Relaxed structures from a DFT study of interstitial S inside the layer in free-standing monolayer 1T-HfS2

They can include metastable forms and reference structures, such as a clean host or a free molecule. Learned potentials proposed many of the starting structures, and made any amorphous part.

A slab (Hf36S73, charge -1, net moment 1 μB), relaxed in HSE06:
109
Lattice="21.8967 0 0 -10.9484 18.9631 0 0 0 19" pbc="T T F"
S 9.611 17.632 7.359
S 11.518 16.526 8.235
S 1.956 1.08 8.262
S 19.868 1.36 8.276
S 9.166 13.569 8.263
S 6.931 16.879 8.277
S 5.542 1.024 8.539
S 16.27 1.141 8.499
S 3.676 4.242 8.463
S -0.045 4.296 8.487
S 5.47 7.378 8.523
S 7.288 10.5 8.465
S 11.008 10.492 8.539
S 5.381 13.694 8.49
S 7.327 4.208 8.554
S 10.948 4.215 8.638
S 18.172 4.308 8.606
S 1.797 7.41 8.574
S 9.143 7.354 8.554
S 3.605 10.542 8.576
S 12.923 13.641 8.628
S -7.177 16.754 8.628
S 3.53 16.874 8.608
S 9.13 1.038 8.661
S 12.715 1.072 8.659
S 14.552 4.255 8.658
S -1.865 7.423 8.668
S 12.79 7.378 8.659
S 16.403 7.41 8.717
S 14.644 10.523 8.718
S -0.039 10.558 8.7
S 1.764 13.707 8.671
S -3.616 16.823 8.72
S -0.04 16.855 8.72
S -3.654 10.552 8.767
S -5.425 13.668 8.76
S -1.84 13.692 8.768
Hf 9.172 15.927 9.225
Hf 10.865 18.859 9.225
Hf 18.211 0.021 9.69
Hf 1.782 3.123 9.808
Hf 7.311 12.699 9.811
Hf 5.445 3.149 9.929
Hf 3.64 6.309 9.949
Hf 9.12 9.514 9.929
Hf 10.97 12.685 9.888
Hf -7.324 18.924 9.886
Hf 14.579 0.001 10.034
Hf -1.823 3.163 9.971
Hf 16.413 3.177 10.032
Hf -0.002 6.318 10.012
Hf 7.287 6.329 9.966
Hf 5.481 9.497 9.95
Hf 3.651 12.646 10.015
Hf 5.473 15.8 9.973
Hf 7.284 0.006 10.088
Hf 10.934 0.009 10.133
Hf 9.105 3.169 10.052
Hf 12.761 3.168 10.1
Hf 10.932 6.334 10.052
Hf 14.584 6.33 10.13
Hf 18.239 6.317 10.109
Hf 1.827 9.48 10.059
Hf 12.761 9.492 10.087
Hf 1.824 15.812 10.113
Hf -5.473 9.477 10.196
Hf -1.824 9.478 10.164
Hf -7.288 12.624 10.155
Hf -3.642 12.638 10.232
Hf 0.003 12.644 10.166
Hf -9.068 15.772 10.188
Hf -5.451 15.803 10.156
Hf -1.819 15.804 10.199
S 9.21 17.861 10.865
S 0 1.905 11.074
S 7.474 14.851 11.076
S 10.763 14.83 11.169
S -9.286 18.031 11.169
S 18.26 2.009 11.329
S 3.587 2.101 11.295
S 1.834 5.184 11.348
S 9.098 11.646 11.297
S 5.566 17.949 11.331
S 5.455 5.257 11.381
S 3.688 8.405 11.414
S 7.299 8.45 11.381
S 5.552 11.622 11.35
S 7.241 2.149 11.458
S 10.915 2.14 11.532
S 14.602 2.106 11.491
S -1.801 5.24 11.465
S 16.414 5.24 11.535
S 9.078 5.294 11.46
S 12.729 5.281 11.531
S 0.043 8.387 11.513
S 10.884 8.458 11.457
S 1.881 11.571 11.514
S 12.68 11.616 11.484
S 3.686 14.742 11.468
S 1.844 17.932 11.538
S -5.545 17.977 11.484
S -3.639 8.404 11.597
S 14.55 8.428 11.576
S -5.48 11.57 11.64
S -1.791 11.569 11.627
S -7.27 14.733 11.607
S -3.637 14.763 11.641
S 0.026 14.752 11.599
S -1.849 17.952 11.578

A slab (Hf36S73, charge -1, net moment 1 μB), relaxed in HSE06:
109
Lattice="21.8967 0 0 -10.9484 18.9631 0 0 0 19" pbc="T T F"
S 9.121 17.911 7.525
S 20.068 1.626 7.927
S 6.802 16.573 7.927
S 11.439 16.573 7.927
S 2.022 1.172 8.017
S 16.217 1.172 8.017
S 9.12 13.466 8.018
S 5.556 1.064 8.335
S 12.685 1.064 8.335
S 3.696 4.286 8.336
S 14.545 4.286 8.335
S 0.019 4.375 8.341
S 18.222 4.375 8.341
S 7.26 10.46 8.336
S 10.981 10.46 8.336
S 5.345 13.599 8.342
S 12.896 13.599 8.342
S -7.154 16.798 8.342
S 3.498 16.798 8.342
S 9.12 1.046 8.423
S 7.317 4.229 8.387
S 10.924 4.228 8.387
S 5.462 7.382 8.424
S 9.12 7.352 8.387
S 12.778 7.382 8.423
S -1.828 7.447 8.52
S 1.818 7.43 8.491
S 16.422 7.43 8.491
S 3.598 10.513 8.492
S 14.642 10.513 8.491
S -5.417 13.662 8.52
S 1.761 13.662 8.52
S -3.608 16.829 8.49
S -0.048 16.829 8.491
S -3.632 10.549 8.587
S -0.024 10.549 8.587
S -1.828 13.674 8.587
Hf 0.017 0.014 8.949
Hf 18.222 0.015 8.948
Hf 9.12 15.782 8.95
Hf 1.806 3.178 9.655
Hf 16.434 3.179 9.655
Hf 7.274 12.65 9.656
Hf 10.966 12.65 9.656
Hf -7.296 18.944 9.655
Hf 3.64 18.944 9.655
Hf -1.828 3.182 9.777
Hf 5.462 3.157 9.781
Hf 9.12 3.164 9.836
Hf 12.778 3.158 9.781
Hf 7.297 6.322 9.837
Hf 10.944 6.323 9.836
Hf 9.12 9.494 9.781
Hf -9.111 15.796 9.777
Hf 5.455 15.795 9.777
Hf 7.297 0.003 9.864
Hf 10.944 0.003 9.864
Hf -3.654 6.328 9.901
Hf -0.002 6.328 9.902
Hf 3.648 6.324 9.865
Hf 14.593 6.324 9.864
Hf 5.471 9.482 9.865
Hf 12.77 9.483 9.865
Hf -7.299 12.641 9.902
Hf 3.642 12.641 9.902
Hf -5.473 15.803 9.901
Hf 1.817 15.803 9.902
Hf -5.476 9.484 9.983
Hf -1.828 9.484 10.034
Hf 1.82 9.484 9.984
Hf -3.652 12.644 10.033
Hf -0.004 12.644 10.034
Hf -1.828 15.803 9.983
S 9.119 17.913 10.377
S 0.01 1.893 10.863
S 18.231 1.892 10.863
S 7.49 14.848 10.864
S 10.751 14.848 10.864
S -9.308 18.032 10.864
S 5.652 18.032 10.863
S 3.598 2.082 11.116
S 14.642 2.082 11.116
S 9.12 11.646 11.117
S 1.838 5.177 11.247
S 16.403 5.177 11.247
S 5.559 11.623 11.248
S 12.681 11.623 11.247
S -5.549 17.972 11.246
S 1.893 17.972 11.247
S 7.276 2.132 11.262
S 10.965 2.132 11.262
S -1.828 5.247 11.299
S 5.481 5.241 11.263
S 12.76 5.241 11.263
S 9.12 5.269 11.275
S 3.692 8.403 11.344
S 7.326 8.436 11.263
S 10.915 8.436 11.263
S 14.548 8.403 11.343
S -7.321 14.762 11.299
S 3.665 14.763 11.3
S -1.828 17.965 11.343
S -3.675 8.4 11.415
S 0.019 8.4 11.415
S -5.515 11.586 11.415
S 1.858 11.587 11.415
S -3.668 14.786 11.414
S 0.012 14.786 11.415
S -1.828 11.591 11.475

A slab (Hf36S73, charge -1, net moment 1 μB), relaxed in HSE06:
109
Lattice="21.8967 0 0 -10.9484 18.9631 0 0 0 19" pbc="T T F"
S 20.076 2.175 7.265
S 20.073 0.644 8.608
S 0.171 4.374 8.598
S 18.079 4.374 8.596
S 1.871 1.024 8.691
S 16.378 1.024 8.689
S 3.707 4.252 8.745
S 14.541 4.252 8.743
S 5.512 1.067 8.762
S 9.123 1.068 8.798
S 12.736 1.067 8.759
S 7.315 4.239 8.809
S 10.932 4.24 8.808
S -1.824 7.44 8.772
S 1.859 7.43 8.796
S 5.494 7.402 8.833
S 9.124 7.396 8.846
S 12.754 7.403 8.833
S 16.39 7.431 8.797
S 1.821 13.682 8.849
S 5.466 13.663 8.838
S 9.125 13.666 8.832
S 12.783 13.664 8.841
S -7.275 16.825 8.791
S -3.641 16.849 8.814
S -0.009 16.849 8.812
S 3.626 16.825 8.787
S 7.249 16.787 8.769
S 10.999 16.786 8.77
S 3.658 10.545 8.858
S 7.302 10.539 8.864
S 10.946 10.54 8.865
S 14.59 10.546 8.861
S -3.655 10.554 8.852
S 0.005 10.553 8.85
S -5.47 13.682 8.852
S -1.825 13.69 8.85
Hf 20.072 3.111 9.588
Hf 1.83 3.172 10.1
Hf 16.417 3.172 10.097
Hf 3.703 -0.001 10.163
Hf 14.545 -0.001 10.16
Hf 5.478 3.169 10.218
Hf 9.124 3.162 10.246
Hf 12.769 3.169 10.215
Hf -3.633 6.317 10.187
Hf -0.015 6.318 10.188
Hf 3.644 6.33 10.225
Hf 14.604 6.33 10.224
Hf -9.102 15.772 10.24
Hf 5.453 15.772 10.237
Hf 9.124 15.813 10.201
Hf -10.801 18.922 10.193
Hf 7.152 18.921 10.193
Hf -3.635 18.961 10.234
Hf -0.013 18.961 10.232
Hf 7.299 6.325 10.269
Hf 10.949 6.325 10.269
Hf -5.471 9.479 10.281
Hf -1.824 9.488 10.267
Hf 1.823 9.479 10.28
Hf 5.474 9.488 10.294
Hf 9.124 9.488 10.3
Hf 12.774 9.488 10.295
Hf -7.288 12.64 10.305
Hf -3.647 12.649 10.3
Hf -0.002 12.648 10.298
Hf 3.639 12.639 10.302
Hf 7.3 12.651 10.297
Hf 10.948 12.651 10.298
Hf -5.462 15.802 10.26
Hf -1.824 15.806 10.268
Hf 1.813 15.802 10.257
S -0.112 2.162 11.349
S 18.359 2.162 11.347
S -1.824 5.104 11.403
S 9.124 17.985 11.524
S 3.617 2.114 11.593
S 14.631 2.114 11.59
S 1.813 5.232 11.61
S 16.436 5.231 11.608
S 7.291 2.109 11.668
S 10.958 2.109 11.667
S 5.463 5.258 11.674
S 9.124 5.262 11.697
S 12.786 5.257 11.672
S -3.646 8.398 11.681
S -0.002 8.398 11.681
S 3.647 8.408 11.706
S 7.298 8.421 11.725
S 10.95 8.421 11.725
S 14.601 8.407 11.707
S -5.47 11.584 11.734
S -1.824 11.581 11.726
S 1.822 11.585 11.732
S 5.476 11.59 11.732
S 9.123 11.596 11.735
S 12.771 11.59 11.734
S -7.289 14.758 11.712
S -3.647 14.761 11.717
S 0 14.761 11.715
S 3.64 14.758 11.708
S 7.308 14.778 11.687
S 10.939 14.778 11.688
S -9.078 17.918 11.656
S -5.479 17.927 11.663
S -1.824 17.921 11.691
S 1.831 17.927 11.66
S 5.428 17.917 11.654

A slab (Hf36S73, charge -2), relaxed in HSE06:
109
Lattice="21.8967 0 0 -10.9484 18.9631 0 0 0 19" pbc="T T F"
S 9.124 17.921 7.415
S 20.072 1.62 8.087
S 6.816 16.59 8.088
S 11.431 16.59 8.088
S 1.968 1.147 8.181
S 16.28 1.147 8.181
S 9.124 13.542 8.183
S 5.54 1.06 8.441
S 12.708 1.06 8.441
S 3.679 4.284 8.44
S 14.569 4.284 8.44
S 7.262 10.492 8.443
S 10.985 10.492 8.443
S 9.124 1.045 8.517
S 7.314 4.234 8.471
S 10.934 4.234 8.471
S 0.005 4.37 8.471
S 18.243 4.37 8.471
S 5.458 7.396 8.517
S 9.124 7.369 8.472
S 12.79 7.396 8.518
S 5.35 13.63 8.474
S 12.897 13.63 8.474
S -7.17 16.798 8.473
S 3.521 16.798 8.473
S 1.814 7.438 8.597
S 16.434 7.438 8.597
S -1.825 7.453 8.635
S 3.599 10.53 8.598
S 14.648 10.53 8.598
S -5.416 13.673 8.637
S 1.767 13.673 8.636
S -3.61 16.831 8.598
S -0.039 16.831 8.598
S -3.629 10.559 8.697
S -0.021 10.559 8.697
S -1.825 13.683 8.697
Hf 9.124 15.955 9.068
Hf 7.421 18.904 9.068
Hf 10.826 18.904 9.068
Hf 1.777 3.145 9.776
Hf 16.471 3.145 9.776
Hf 7.299 12.708 9.778
Hf 10.949 12.708 9.778
Hf -7.346 18.946 9.777
Hf 3.697 18.946 9.777
Hf 5.449 3.157 9.865
Hf 9.124 3.169 9.914
Hf 12.798 3.157 9.866
Hf 7.297 6.332 9.914
Hf 10.95 6.332 9.914
Hf 9.124 9.521 9.868
Hf 7.286 0.013 9.962
Hf 10.962 0.013 9.963
Hf -1.825 3.174 9.959
Hf -3.653 6.326 10.018
Hf 0.004 6.326 10.018
Hf 3.645 6.319 9.962
Hf 14.602 6.319 9.962
Hf 5.483 9.502 9.964
Hf 12.765 9.502 9.964
Hf -7.305 12.652 10.021
Hf 3.656 12.653 10.021
Hf -9.121 15.812 9.96
Hf -5.478 15.82 10.02
Hf 1.829 15.82 10.02
Hf 5.472 15.812 9.96
Hf -5.477 9.49 10.093
Hf -1.825 9.49 10.142
Hf 1.828 9.49 10.093
Hf -3.652 12.655 10.143
Hf 0.003 12.655 10.143
Hf -1.825 15.818 10.094
S 9.124 17.921 10.696
S 0.006 1.908 11.027
S 18.241 1.908 11.027
S 7.485 14.86 11.027
S 10.762 14.86 11.027
S -9.303 18.032 11.027
S 5.654 18.032 11.027
S 3.608 2.094 11.232
S 14.64 2.094 11.232
S 9.124 11.647 11.235
S 7.28 2.147 11.35
S 10.967 2.147 11.35
S 1.845 5.189 11.357
S 5.49 5.248 11.35
S 12.758 5.248 11.351
S 16.402 5.189 11.357
S -1.824 5.278 11.435
S 9.124 5.278 11.353
S 3.7 8.409 11.441
S 7.333 8.44 11.351
S 10.915 8.44 11.352
S 14.547 8.409 11.441
S 5.563 11.626 11.359
S 12.685 11.626 11.359
S -7.299 14.761 11.437
S 3.65 14.76 11.437
S -5.541 17.984 11.358
S -1.825 17.98 11.442
S 1.892 17.984 11.358
S -3.673 8.413 11.526
S 0.024 8.413 11.526
S -5.508 11.592 11.527
S 1.859 11.592 11.527
S -3.659 14.794 11.528
S 0.01 14.794 11.527
S -1.825 11.599 11.585

A slab (Hf36S73, charge +2), relaxed in rev-vdW-DF2:
109
Lattice="21.7761 0 0 -10.888 18.8586 0 0 0 19" pbc="T T F"
S 19.074 2.629 7.381
S -3.612 10.454 8.526
S 14.498 10.459 8.53
S -5.456 13.613 8.499
S -1.796 13.613 8.516
S 12.678 13.612 8.531
S -7.27 16.79 8.527
S -3.626 16.783 8.517
S 12.692 1.046 8.616
S 5.451 1.095 8.568
S 9.071 1.07 8.576
S 19.788 1.094 8.649
S 18.099 4.018 8.649
S 7.252 4.209 8.627
S 10.886 4.195 8.618
S -1.792 7.289 8.65
S 9.079 7.332 8.628
S 12.715 7.309 8.604
S 16.401 7.276 8.617
S 0.044 10.459 8.567
S 3.642 10.462 8.626
S 7.26 10.483 8.628
S 10.882 10.474 8.597
S 1.833 13.607 8.575
S 5.447 13.617 8.618
S 9.058 13.643 8.604
S 0.006 16.767 8.558
S 3.623 16.754 8.616
S 10.872 16.852 8.618
S 16.298 1.028 8.716
S 1.788 1.089 8.651
S 14.536 4.127 8.674
S 3.614 4.207 8.667
S 1.821 7.312 8.666
S 5.444 7.334 8.653
S 7.213 16.811 8.674
S -0.033 4.171 8.765
Hf -3.628 12.582 9.937
Hf -5.435 15.711 9.938
Hf 3.708 0.012 9.984
Hf 14.515 6.274 10.044
Hf 12.696 9.423 10.041
Hf -1.765 9.49 9.982
Hf 16.301 9.468 9.951
Hf -7.257 12.573 9.972
Hf 0.004 12.586 10
Hf 10.879 12.57 10.041
Hf -1.828 15.707 9.962
Hf 1.783 15.689 10.028
Hf 9.062 15.72 10.045
Hf 12.721 15.669 9.951
Hf -0.038 18.845 10.029
Hf -3.615 18.855 10.002
Hf 9.059 3.148 10.066
Hf 12.64 3.143 10.078
Hf 1.873 3.17 10.15
Hf 5.468 3.163 10.091
Hf 0.053 6.323 10.149
Hf 3.661 6.304 10.129
Hf 7.274 6.299 10.093
Hf 10.889 6.292 10.08
Hf 1.844 9.44 10.089
Hf 5.463 9.436 10.093
Hf 9.079 9.433 10.064
Hf 3.627 12.558 10.065
Hf 7.264 12.57 10.08
Hf 5.413 15.661 10.077
Hf 3.527 18.8 10.078
Hf -3.58 6.471 10.182
Hf -10.703 18.808 10.183
Hf 16.189 3.028 10.251
Hf -1.741 3.186 10.327
Hf 7.088 18.792 10.251
S -5.436 11.53 11.41
S -1.836 11.542 11.434
S -7.25 14.671 11.411
S -3.646 14.658 11.401
S -5.439 17.783 11.435
S 3.665 2.056 11.527
S 7.263 2.064 11.5
S 10.857 2.069 11.511
S 9.088 5.232 11.526
S 12.722 5.241 11.519
S 16.407 5.216 11.464
S -0.016 8.432 11.526
S 7.279 8.394 11.535
S 10.911 8.392 11.51
S 14.551 8.39 11.457
S -3.624 8.474 11.51
S 1.79 11.544 11.499
S 5.446 11.54 11.526
S 9.093 11.539 11.51
S 12.729 11.54 11.453
S -0.042 14.657 11.455
S 3.591 14.654 11.51
S 7.27 14.683 11.519
S 10.912 14.692 11.458
S -8.991 17.769 11.511
S -1.845 17.779 11.456
S 1.743 17.769 11.511
S 9.091 17.887 11.464
S 14.409 2.026 11.602
S 0.034 2.067 11.619
S 18.132 2.086 11.61
S 5.467 5.235 11.553
S -1.822 5.283 11.619
S 1.84 5.253 11.597
S 3.637 8.404 11.553
S 5.33 17.751 11.601

A slab (Hf36S73, charge +1, net moment 1 μB), relaxed in r2SCAN+rVV10:
109
Lattice="21.7999 0 0 -10.8999 18.8793 0 0 0 19" pbc="T T F"
S 18.319 4.108 7.103
S 5.445 1.059 8.924
S 9.083 1.058 8.923
S 12.724 1.053 8.948
S 3.627 4.207 8.948
S 7.266 4.205 8.942
S -3.633 10.48 8.947
S 0.011 10.48 8.941
S -5.458 13.631 8.923
S -1.812 13.631 8.917
S 1.827 13.629 8.931
S 12.708 13.631 8.942
S -7.278 16.781 8.924
S -3.637 16.783 8.908
S 0.006 16.78 8.917
S 3.646 16.776 8.941
S 10.887 16.781 8.948
S 1.803 1.057 8.95
S 16.356 1.081 9.015
S 19.973 1.097 9.024
S -0.046 4.181 9.024
S 10.905 4.206 8.952
S 14.568 4.173 9.022
S -1.842 7.32 9.015
S 1.8 7.33 8.979
S 5.447 7.341 8.962
S 9.093 7.341 8.965
S 12.739 7.329 8.984
S 16.387 7.322 9.022
S 3.635 10.481 8.956
S 7.271 10.486 8.96
S 10.906 10.48 8.965
S 14.527 10.479 8.951
S 5.458 13.637 8.956
S 9.082 13.638 8.962
S 7.268 16.802 8.979
S 18.129 4.216 9.069
Hf -5.448 15.736 10.347
Hf -1.821 15.735 10.343
Hf -3.635 18.876 10.348
Hf 5.462 3.146 10.377
Hf 9.071 3.145 10.376
Hf 12.669 3.145 10.386
Hf 1.862 3.153 10.382
Hf 0.01 6.301 10.443
Hf 3.641 6.303 10.408
Hf 7.269 6.297 10.396
Hf 10.897 6.299 10.414
Hf 14.532 6.293 10.437
Hf 1.829 9.443 10.403
Hf 5.456 9.441 10.396
Hf 9.083 9.44 10.4
Hf 12.711 9.439 10.413
Hf -5.473 9.481 10.386
Hf -1.787 9.484 10.378
Hf -7.271 12.598 10.376
Hf -3.632 12.601 10.355
Hf 0.007 12.599 10.366
Hf 3.638 12.583 10.386
Hf 7.268 12.58 10.396
Hf 10.898 12.582 10.395
Hf -9.077 15.722 10.376
Hf 1.809 15.72 10.366
Hf 5.453 15.721 10.403
Hf 9.079 15.721 10.408
Hf 3.609 18.831 10.379
Hf 10.917 18.837 10.381
Hf -7.258 18.875 10.358
Hf -0.013 18.871 10.355
Hf 7.265 18.867 10.442
Hf -1.699 3.079 10.577
Hf 16.223 3.053 10.567
Hf -3.615 6.449 10.567
S 3.644 2.088 11.814
S 7.264 2.086 11.806
S 10.881 2.082 11.815
S 1.829 5.235 11.848
S 5.454 5.235 11.826
S 9.08 5.232 11.828
S 12.713 5.231 11.849
S -0.001 8.411 11.844
S 3.636 8.394 11.839
S 7.268 8.389 11.834
S 10.901 8.39 11.845
S 14.543 8.401 11.848
S 1.811 11.548 11.818
S 5.448 11.539 11.83
S 9.086 11.538 11.834
S 12.726 11.546 11.827
S -5.446 11.561 11.814
S -1.815 11.563 11.808
S -7.257 14.692 11.805
S -3.633 14.693 11.788
S -0.01 14.689 11.798
S 3.621 14.683 11.818
S 7.265 14.68 11.839
S 10.91 14.685 11.825
S -9.069 17.826 11.814
S -5.446 17.828 11.79
S -1.825 17.825 11.788
S 1.795 17.816 11.809
S 5.432 17.821 11.845
S 9.098 17.825 11.847
S 14.448 2.037 11.896
S 0.07 2.058 11.897
S 18.164 2.111 11.888
S -1.829 5.24 11.889
S 16.388 5.222 11.861
S -3.624 8.494 11.896

A slab (Hf36S73, charge +1, net moment 1 μB), relaxed in rev-vdW-DF2:
109
Lattice="21.7761 0 0 -10.888 18.8586 0 0 0 19" pbc="T T F"
S 19.957 2.217 7.484
S 19.964 0.243 7.967
S 1.798 1.02 8.43
S 16.348 1.021 8.426
S 0.093 4.353 8.41
S 18.053 4.352 8.409
S 5.462 1.063 8.469
S 9.073 1.061 8.502
S 12.683 1.064 8.466
S 3.661 4.23 8.474
S 7.265 4.213 8.527
S 10.881 4.213 8.527
S 14.485 4.23 8.473
S -1.815 7.406 8.508
S 1.853 7.394 8.523
S 16.294 7.395 8.523
S 0.013 10.501 8.55
S -5.456 13.605 8.547
S -1.815 13.619 8.539
S 1.826 13.604 8.546
S 7.254 16.641 8.514
S 10.893 16.642 8.516
S -7.268 16.72 8.501
S 3.638 16.719 8.497
S -3.629 16.761 8.509
S -0.002 16.761 8.507
S 9.073 7.347 8.577
S 5.457 7.352 8.564
S 12.69 7.353 8.564
S -3.643 10.501 8.55
S 3.651 10.482 8.575
S 7.266 10.467 8.605
S 10.881 10.467 8.605
S 14.495 10.483 8.576
S 5.458 13.575 8.57
S 9.074 13.572 8.599
S 12.688 13.576 8.572
Hf 1.835 3.165 9.845
Hf 16.312 3.166 9.843
Hf -1.812 3.325 9.817
Hf 3.666 0 9.864
Hf 7.268 0.004 9.946
Hf 10.879 0.004 9.945
Hf 14.48 0 9.859
Hf -3.654 6.371 9.936
Hf 0.025 6.373 9.937
Hf -10.802 18.753 9.919
Hf 7.172 18.752 9.914
Hf 9.073 3.15 9.971
Hf 5.447 3.154 9.953
Hf 12.7 3.154 9.952
Hf 3.637 6.303 9.988
Hf 7.261 6.285 10.012
Hf 10.886 6.285 10.012
Hf 14.509 6.303 9.988
Hf 5.449 9.425 10.047
Hf 12.698 9.425 10.048
Hf -5.453 9.455 10.013
Hf -1.815 9.477 9.983
Hf 1.823 9.457 10.012
Hf -7.252 12.558 10.027
Hf -3.63 12.59 10.001
Hf 0 12.59 10
Hf 3.623 12.559 10.026
Hf -5.434 15.714 9.959
Hf -1.815 15.719 9.963
Hf 1.804 15.714 9.956
Hf 5.419 15.652 9.986
Hf 9.074 15.66 10.034
Hf 12.728 15.652 9.989
Hf 9.073 9.414 10.061
Hf 7.261 12.543 10.063
Hf 10.886 12.543 10.064
S -0.1 2.083 11.156
S 18.248 2.081 11.151
S 3.585 2.09 11.334
S 14.562 2.089 11.331
S -1.815 5.277 11.331
S 9.071 17.851 11.346
S 7.245 2.091 11.401
S 10.902 2.091 11.4
S 1.79 5.205 11.371
S 5.427 5.216 11.432
S 9.073 5.218 11.45
S 12.72 5.216 11.431
S 16.357 5.204 11.37
S -3.628 8.403 11.438
S -0.001 8.403 11.439
S -7.24 14.682 11.449
S -3.629 14.697 11.43
S 0 14.697 11.429
S 3.611 14.682 11.447
S -9.064 17.817 11.373
S -5.47 17.837 11.378
S -1.814 17.828 11.403
S 1.841 17.837 11.375
S 5.434 17.818 11.368
S 3.615 8.366 11.466
S 7.252 8.358 11.492
S 10.894 8.357 11.492
S 14.531 8.365 11.466
S -5.434 11.541 11.47
S -1.815 11.547 11.452
S 1.804 11.541 11.469
S 5.428 11.518 11.497
S 9.073 11.51 11.516
S 12.718 11.518 11.498
S 7.242 14.67 11.479
S 10.903 14.67 11.481

A slab (Hf36S73), relaxed in rev-vdW-DF2:
109
Lattice="21.7761 0 0 -10.888 18.8586 0 0 0 19" pbc="T T F"
S 19.96 1.625 7.651
S 6.768 16.481 7.652
S 11.38 16.481 7.652
S 2.101 1.218 7.8
S 16.045 1.218 7.8
S 9.074 13.294 7.8
S 9.073 17.817 7.925
S 0.065 4.376 8.137
S 18.082 4.376 8.137
S 5.321 13.478 8.134
S 12.826 13.478 8.136
S -7.071 16.733 8.136
S 3.442 16.733 8.135
S 5.565 1.085 8.178
S 12.581 1.085 8.177
S 3.718 4.284 8.178
S 14.428 4.284 8.178
S 7.226 10.36 8.177
S 10.921 10.36 8.177
S 9.073 1.057 8.28
S 7.291 4.214 8.26
S 10.855 4.214 8.26
S 5.448 7.336 8.28
S 9.073 7.3 8.26
S 12.698 7.336 8.28
S -1.815 7.418 8.344
S 1.823 7.396 8.33
S 16.323 7.396 8.33
S 3.583 10.445 8.329
S 14.563 10.445 8.33
S -5.375 13.585 8.343
S 1.746 13.585 8.343
S -3.575 16.746 8.329
S -0.055 16.746 8.329
S -3.607 10.494 8.427
S -0.023 10.494 8.426
S -1.815 13.598 8.426
Hf 0.225 0.135 8.875
Hf 17.922 0.136 8.874
Hf 9.074 15.462 8.872
Hf -1.815 3.169 9.475
Hf 1.852 3.228 9.499
Hf 16.294 3.228 9.499
Hf 7.209 12.505 9.497
Hf 10.938 12.505 9.499
Hf -9.056 15.708 9.475
Hf 5.426 15.709 9.474
Hf -7.17 18.855 9.498
Hf 3.541 18.856 9.497
Hf 7.282 -0.001 9.732
Hf 10.865 -0.001 9.732
Hf 5.46 3.157 9.677
Hf 9.073 3.153 9.736
Hf 12.686 3.157 9.676
Hf -3.621 6.303 9.741
Hf -0.009 6.303 9.741
Hf 3.636 6.314 9.733
Hf 7.264 6.288 9.736
Hf 10.883 6.288 9.736
Hf 14.51 6.314 9.733
Hf 5.428 9.417 9.732
Hf 9.073 9.415 9.675
Hf 12.719 9.417 9.732
Hf -7.244 12.578 9.74
Hf 3.615 12.578 9.739
Hf -5.438 15.706 9.739
Hf 1.808 15.706 9.738
Hf -5.435 9.439 9.836
Hf 1.806 9.439 9.835
Hf -1.815 15.709 9.834
Hf -1.815 9.437 9.894
Hf -3.626 12.575 9.893
Hf -0.003 12.575 9.892
S 9.073 17.816 10.039
S 0.023 1.921 10.695
S 18.123 1.921 10.695
S 7.426 14.742 10.694
S 10.721 14.742 10.695
S -9.217 17.925 10.694
S 5.588 17.925 10.694
S 3.583 2.073 10.983
S 14.564 2.073 10.983
S 9.073 11.582 10.983
S -1.815 5.171 11.109
S 1.826 5.156 11.118
S 16.321 5.156 11.118
S 5.525 11.564 11.116
S 12.622 11.563 11.117
S -7.321 14.708 11.108
S 3.692 14.708 11.107
S -5.514 17.868 11.116
S 1.885 17.868 11.116
S 7.241 2.113 11.165
S 10.906 2.113 11.165
S 5.447 5.221 11.165
S 9.073 5.243 11.192
S 12.7 5.221 11.165
S 3.668 8.364 11.231
S 7.279 8.395 11.165
S 10.867 8.395 11.165
S 14.478 8.364 11.231
S -1.815 17.859 11.23
S -3.65 8.345 11.281
S 0.021 8.345 11.28
S -5.49 11.532 11.28
S -1.814 11.53 11.349
S 1.861 11.532 11.279
S -3.655 14.71 11.279
S 0.025 14.711 11.279
